Relaxed structures: Pnma Cr3C2(101) on C2/m BiS2(10-1)

3 cells of Cr3C2(101) on 2 of BiS2(10-1), with [010] along [010]; the film is strained by +0.8% and −3.9% in the plane and +1.3% along its normal. The learned potential PET-MAD placed the film on the substrate, for up to three pairs of terminations. DFT then relaxed up to 6 Å on each side of the interface, with the rest of the substrate held and the rest of the film rigid, and the same atoms of each slab alone.

The interface (32 Bi, 72 C, 108 Cr and 64 S atoms), relaxed in r2SCAN+rVV10:
276
Lattice="8.0466 0 0 0 12.7182 0 0 0 51.2" pbc="T T F"
S 4.004 5.043 6.654
S 8.027 5.043 6.654
Bi 0.012 1.277 6.833
Bi 4.036 1.277 6.833
S 4.008 11.675 7.405
S 8.032 11.675 7.405
Bi 1.976 6.071 8.035
Bi 6 6.071 8.035
S 4.017 8.27 8.018
S 8.041 8.27 8.018
S 2.025 1.565 8.635
S 6.048 1.565 8.635
S 2.011 3.389 9.546
S 6.034 3.389 9.546
S 0.005 9.079 9.924
S 4.028 9.079 9.924
Bi 2.012 11.151 9.993
Bi 6.036 11.151 9.993
S 0.001 5.838 10.587
S 4.024 5.838 10.587
S 0 0.152 11.06
S 4.024 0.152 11.06
Bi 4.022 3.402 11.586
Bi 8.046 3.402 11.586
Bi 2.012 7.021 12.156
Bi 6.035 7.021 12.156
S 2.012 10.306 12.548
S 6.035 10.306 12.548
S 2.012 4.579 13.096
S 6.035 4.579 13.096
Bi 0 11.963 13.516
Bi 4.023 11.963 13.516
S 2.012 1.344 13.648
S 6.035 1.344 13.648
S 0 7.094 14.174
S 4.023 7.094 14.174
S 0 8.923 15.103
S 4.023 8.923 15.103
S 2.012 1.956 15.629
S 6.035 1.956 15.629
Bi 0 4.054 15.76
Bi 4.023 4.054 15.76
S 2.012 11.439 16.18
S 6.035 11.439 16.18
S 2.012 5.711 16.729
S 6.035 5.711 16.729
Bi 2.012 8.997 17.12
Bi 6.035 8.997 17.12
Bi 0 12.555 17.82
Bi 4.023 12.555 17.82
S 0 3.122 18.212
S 4.023 3.122 18.212
S 0 10.113 18.76
S 4.023 10.113 18.76
Bi 2.012 4.78 19.18
Bi 6.035 4.78 19.18
S 0 6.878 19.312
S 4.023 6.878 19.312
S 2.012 12.629 19.838
S 6.035 12.629 19.838
S 2.012 1.739 20.767
S 6.035 1.739 20.767
S 0 7.49 21.293
S 4.023 7.49 21.293
Bi 2.012 9.588 21.424
Bi 6.035 9.588 21.424
S 0 4.255 21.845
S 4.023 4.255 21.845
S 0 11.246 22.393
S 4.023 11.246 22.393
Bi 0 1.813 22.784
Bi 4.023 1.813 22.784
Bi 1.998 5.286 23.535
Bi 6.045 5.295 23.5
S 6.02 8.649 23.878
S 1.984 8.653 23.854
S 1.999 2.873 24.446
S 6.004 2.887 24.437
Bi 3.979 10.334 24.794
Bi 8.02 10.277 24.794
S 2.021 12.342 24.883
S 6.043 12.371 24.852
S 8.015 5.392 25.543
S 3.985 5.575 25.563
S 3.608 7.486 26.283
S 7.762 7.24 26.461
S 6.007 0.004 26.906
S 2.109 12.689 26.929
Bi 3.999 1.726 27.525
Bi 7.509 2.068 27.892
Bi 1.576 6.641 28.241
Bi 5.172 6.919 28.41
S 6.507 9.375 28.433
S 2.349 9.421 28.736
C 4.954 12.15 29.768
C 7.676 12.142 29.793
C 2.292 12.257 29.801
S 1.119 4.269 29.925
Cr 0.905 0.859 30.032
S 6.09 4.341 29.95
Cr 6.298 0.847 30.068
Cr 3.629 0.867 30.085
Cr 6.321 10.903 30.086
Cr 1.046 10.882 30.194
Cr 3.587 10.894 30.244
Cr 1.032 8.305 30.421
Cr 3.605 8.301 30.456
Cr 6.353 8.359 30.535
C 7.671 7.02 30.813
C 2.313 6.979 30.913
C 4.97 7.056 30.998
C 2.281 1.655 31.249
C 4.974 1.676 31.246
C 4.945 9.69 31.198
C 7.702 9.669 31.203
C 7.639 1.635 31.253
C 2.287 9.631 31.328
Cr 7.644 3.634 31.599
Cr 0.938 5.859 31.588
Cr 6.316 5.889 31.593
Cr 2.247 3.604 31.725
Cr 5.012 3.613 31.738
Cr 3.639 5.861 31.717
Cr 2.298 12.326 31.881
Cr 4.957 12.339 31.882
Cr 7.652 12.331 31.862
Cr 0.929 1.646 32.646
Cr 0.943 10.214 32.635
Cr 3.637 10.198 32.639
Cr 6.312 10.185 32.566
Cr 6.318 1.642 32.657
Cr 3.631 1.656 32.663
Cr 2.278 7.921 32.726
Cr 7.668 7.919 32.724
Cr 4.978 7.967 32.757
C 0.94 3.845 33.108
C 6.316 3.839 33.12
C 3.626 3.906 33.077
C 0.942 12.144 33.295
C 3.63 12.133 33.304
C 6.309 12.132 33.287
Cr 7.653 5.337 33.619
Cr 2.274 5.343 33.651
Cr 4.984 5.348 33.66
C 0.942 6.844 33.745
C 3.628 6.849 33.743
C 6.324 6.842 33.735
C 4.978 9.793 34.148
C 7.649 9.793 34.14
C 2.287 9.811 34.174
Cr 2.285 0.422 34.374
Cr 4.974 0.422 34.373
Cr 7.649 0.422 34.374
Cr 2.285 2.982 34.489
Cr 4.971 2.983 34.489
Cr 7.65 2.985 34.481
Cr 6.318 8.533 34.837
Cr 0.95 8.539 34.855
Cr 3.625 8.537 34.858
Cr 0.94 11.092 35.004
Cr 3.634 11.088 35.008
Cr 6.313 11.08 34.987
C 0.946 1.736 35.178
C 3.628 1.736 35.178
C 6.31 1.736 35.178
C 2.287 4.689 35.581
C 4.969 4.689 35.581
C 7.651 4.689 35.581
Cr 0.945 6.159 35.665
Cr 3.627 6.159 35.665
Cr 6.31 6.159 35.665
C 2.289 12.106 36.088
C 4.971 12.106 36.088
C 7.653 12.106 36.088
C 2.287 7.622 36.155
C 4.97 7.622 36.155
C 7.652 7.622 36.155
Cr 0.947 3.621 36.594
Cr 3.629 3.621 36.594
Cr 6.311 3.621 36.594
Cr 2.289 1.338 36.693
Cr 4.971 1.338 36.693
Cr 7.653 1.338 36.693
Cr 2.287 9.895 36.737
Cr 4.969 9.895 36.737
Cr 7.651 9.895 36.737
Cr 0.947 7.838 37.602
Cr 3.629 7.838 37.602
Cr 6.311 7.838 37.602
Cr 0.948 11.993 37.56
Cr 3.63 11.993 37.56
Cr 6.312 11.993 37.56
Cr 2.288 5.561 37.697
Cr 4.97 5.561 37.697
Cr 7.652 5.561 37.697
C 0.947 1.559 38.136
C 3.629 1.559 38.136
C 6.311 1.559 38.136
C 0.946 9.792 38.209
C 3.628 9.792 38.209
C 6.31 9.792 38.209
Cr 2.289 3.022 38.627
Cr 4.971 3.022 38.627
Cr 7.653 3.022 38.627
C 0.948 4.491 38.709
C 3.63 4.491 38.709
C 6.312 4.491 38.709
C 2.288 7.45 39.122
C 4.97 7.45 39.122
C 7.652 7.45 39.122
Cr 2.287 10.787 39.3
Cr 4.969 10.787 39.3
Cr 7.651 10.787 39.3
Cr 2.287 0.617 39.38
Cr 4.969 0.617 39.38
Cr 7.651 0.617 39.38
Cr 0.947 6.191 39.835
Cr 3.629 6.191 39.835
Cr 6.311 6.191 39.835
Cr 0.947 8.75 39.948
Cr 3.629 8.75 39.948
Cr 6.311 8.75 39.948
C 0.946 12.095 40.192
C 3.628 12.095 40.192
C 6.31 12.095 40.192
C 2.287 2.327 40.544
C 4.969 2.327 40.544
C 7.652 2.327 40.544
Cr 0.945 3.802 40.613
Cr 3.627 3.802 40.613
Cr 6.309 3.802 40.613
C 2.288 9.749 41.028
C 4.97 9.749 41.028
C 7.652 9.749 41.028
C 2.287 5.265 41.197
C 4.969 5.265 41.197
C 7.652 5.265 41.197
Cr 0.946 1.22 41.543
Cr 3.629 1.22 41.543
Cr 6.311 1.22 41.543
Cr 2.286 7.494 41.673
Cr 4.968 7.494 41.673
Cr 7.65 7.494 41.673
Cr 2.287 11.71 41.706
Cr 4.969 11.71 41.706
Cr 7.651 11.71 41.706
Cr 0.947 9.53 42.499
Cr 3.629 9.53 42.499
Cr 6.311 9.53 42.499
Cr 2.286 3.314 42.643
Cr 4.968 3.314 42.643
Cr 7.65 3.314 42.643
Cr 0.946 5.506 42.552
Cr 3.628 5.506 42.552
Cr 6.31 5.506 42.552
C 0.946 7.373 43.095
C 3.628 7.373 43.095
C 6.31 7.373 43.095
C 0.946 12.104 43.184
C 3.628 12.104 43.184
C 6.31 12.104 43.184
C 0.945 2.193 43.416
C 3.627 2.193 43.416
C 6.309 2.193 43.416
Cr 2.287 0.824 43.592
Cr 4.969 0.824 43.592
Cr 7.652 0.824 43.592
Cr 2.284 10.917 44.113
Cr 4.967 10.917 44.113
Cr 7.649 10.917 44.113
Cr 2.287 8.294 44.195
Cr 4.969 8.294 44.195
Cr 7.651 8.294 44.195
C 0.944 9.634 44.601
C 3.626 9.634 44.601
C 6.308 9.634 44.601

The strained slab of Pnma Cr3C2(101) alone (72 C and 108 Cr atoms), relaxed in r2SCAN+rVV10:
180
Lattice="8.0466 0 0 0 12.7182 0 0 0 28" pbc="T T F"
C 2.215 12.302 6.533
C 4.897 12.302 6.533
C 7.579 12.302 6.533
Cr 0.874 0.923 6.929
Cr 3.556 0.923 6.929
Cr 6.238 0.923 6.929
Cr 0.874 11.021 7.043
Cr 3.556 11.021 7.043
Cr 6.238 11.021 7.043
Cr 0.873 8.321 7.587
Cr 3.555 8.321 7.587
Cr 6.238 8.321 7.587
C 2.214 6.95 7.747
C 4.897 6.95 7.747
C 7.579 6.95 7.747
C 2.215 9.757 7.83
C 4.897 9.757 7.83
C 7.579 9.757 7.83
C 2.215 1.801 8.065
C 4.897 1.801 8.065
C 7.579 1.801 8.065
Cr 0.873 5.845 8.508
Cr 3.556 5.845 8.508
Cr 6.238 5.845 8.508
Cr 2.214 3.655 8.613
Cr 4.897 3.655 8.613
Cr 7.579 3.655 8.613
Cr 2.215 12.401 8.669
Cr 4.897 12.401 8.669
Cr 7.579 12.401 8.669
Cr 0.874 10.212 9.381
Cr 3.556 10.212 9.381
Cr 6.238 10.212 9.381
Cr 0.873 1.646 9.492
Cr 3.556 1.646 9.492
Cr 6.238 1.646 9.492
Cr 2.214 7.951 9.644
Cr 4.897 7.951 9.644
Cr 7.579 7.951 9.644
C 0.873 3.901 9.95
C 3.555 3.901 9.95
C 6.238 3.901 9.95
C 0.874 12.154 10.124
C 3.556 12.154 10.124
C 6.238 12.154 10.124
Cr 2.214 5.377 10.531
Cr 4.896 5.377 10.531
Cr 7.579 5.377 10.531
C 0.873 6.862 10.626
C 3.555 6.862 10.626
C 6.238 6.862 10.626
C 2.215 9.792 10.891
C 4.897 9.792 10.891
C 7.579 9.792 10.891
Cr 2.215 0.422 11.213
Cr 4.897 0.422 11.213
Cr 7.579 0.422 11.213
Cr 2.215 2.995 11.323
Cr 4.897 2.995 11.323
Cr 7.579 2.995 11.323
Cr 0.873 8.571 11.769
Cr 3.556 8.571 11.769
Cr 6.238 8.571 11.769
Cr 0.874 11.074 11.813
Cr 3.556 11.074 11.813
Cr 6.238 11.074 11.813
C 0.873 1.74 12.03
C 3.555 1.74 12.03
C 6.237 1.74 12.03
C 2.214 4.694 12.434
C 4.896 4.694 12.434
C 7.578 4.694 12.434
Cr 0.873 6.163 12.517
Cr 3.555 6.163 12.517
Cr 6.237 6.163 12.517
C 2.216 12.11 12.94
C 4.898 12.11 12.94
C 7.58 12.11 12.94
C 2.215 7.627 13.007
C 4.897 7.627 13.007
C 7.579 7.627 13.007
Cr 0.874 3.625 13.446
Cr 3.557 3.625 13.446
Cr 6.239 3.625 13.446
Cr 2.216 1.342 13.545
Cr 4.898 1.342 13.545
Cr 7.58 1.342 13.545
Cr 2.214 9.899 13.589
Cr 4.896 9.899 13.589
Cr 7.579 9.899 13.589
Cr 0.875 11.998 14.412
Cr 3.558 11.998 14.412
Cr 6.24 11.998 14.412
Cr 2.215 5.565 14.549
Cr 4.897 5.565 14.549
Cr 7.58 5.565 14.549
Cr 0.874 7.843 14.454
Cr 3.557 7.843 14.454
Cr 6.239 7.843 14.454
C 0.874 1.563 14.988
C 3.557 1.563 14.988
C 6.239 1.563 14.988
C 0.873 9.796 15.061
C 3.555 9.796 15.061
C 6.237 9.796 15.061
Cr 2.216 3.026 15.479
Cr 4.898 3.026 15.479
Cr 7.581 3.026 15.479
C 0.875 4.495 15.561
C 3.557 4.495 15.561
C 6.239 4.495 15.561
C 2.215 7.454 15.974
C 4.898 7.454 15.974
C 7.58 7.454 15.974
Cr 2.214 0.621 16.232
Cr 4.896 0.621 16.232
Cr 7.579 0.621 16.232
Cr 2.214 10.791 16.152
Cr 4.897 10.791 16.152
Cr 7.579 10.791 16.152
Cr 0.874 6.195 16.687
Cr 3.556 6.195 16.687
Cr 6.238 6.195 16.687
Cr 0.874 8.755 16.8
Cr 3.557 8.755 16.8
Cr 6.239 8.755 16.8
C 0.873 12.099 17.044
C 3.556 12.099 17.044
C 6.238 12.099 17.044
C 2.214 2.331 17.396
C 4.897 2.331 17.396
C 7.579 2.331 17.396
Cr 0.872 3.806 17.465
Cr 3.555 3.806 17.465
Cr 6.237 3.806 17.465
C 2.215 9.753 17.88
C 4.898 9.753 17.88
C 7.58 9.753 17.88
C 2.214 5.269 18.049
C 4.897 5.269 18.049
C 7.579 5.269 18.049
Cr 0.874 1.224 18.395
Cr 3.556 1.224 18.395
Cr 6.238 1.224 18.395
Cr 2.213 7.498 18.526
Cr 4.895 7.498 18.526
Cr 7.578 7.498 18.526
Cr 2.214 11.715 18.558
Cr 4.896 11.715 18.558
Cr 7.578 11.715 18.558
Cr 0.873 5.511 19.404
Cr 3.555 5.511 19.404
Cr 6.237 5.511 19.404
Cr 0.874 9.535 19.351
Cr 3.557 9.535 19.351
Cr 6.239 9.535 19.351
Cr 2.213 3.318 19.495
Cr 4.895 3.318 19.495
Cr 7.577 3.318 19.495
C 0.873 7.377 19.947
C 3.555 7.377 19.947
C 6.238 7.377 19.947
C 0.873 12.109 20.036
C 3.555 12.109 20.036
C 6.237 12.109 20.036
C 0.872 2.197 20.268
C 3.555 2.197 20.268
C 6.237 2.197 20.268
Cr 2.214 0.828 20.444
Cr 4.897 0.828 20.444
Cr 7.579 0.828 20.444
Cr 2.214 8.298 21.047
Cr 4.896 8.298 21.047
Cr 7.579 8.298 21.047
Cr 2.212 10.922 20.965
Cr 4.894 10.922 20.965
Cr 7.576 10.922 20.965
C 0.871 9.638 21.453
C 3.553 9.638 21.453
C 6.235 9.638 21.453
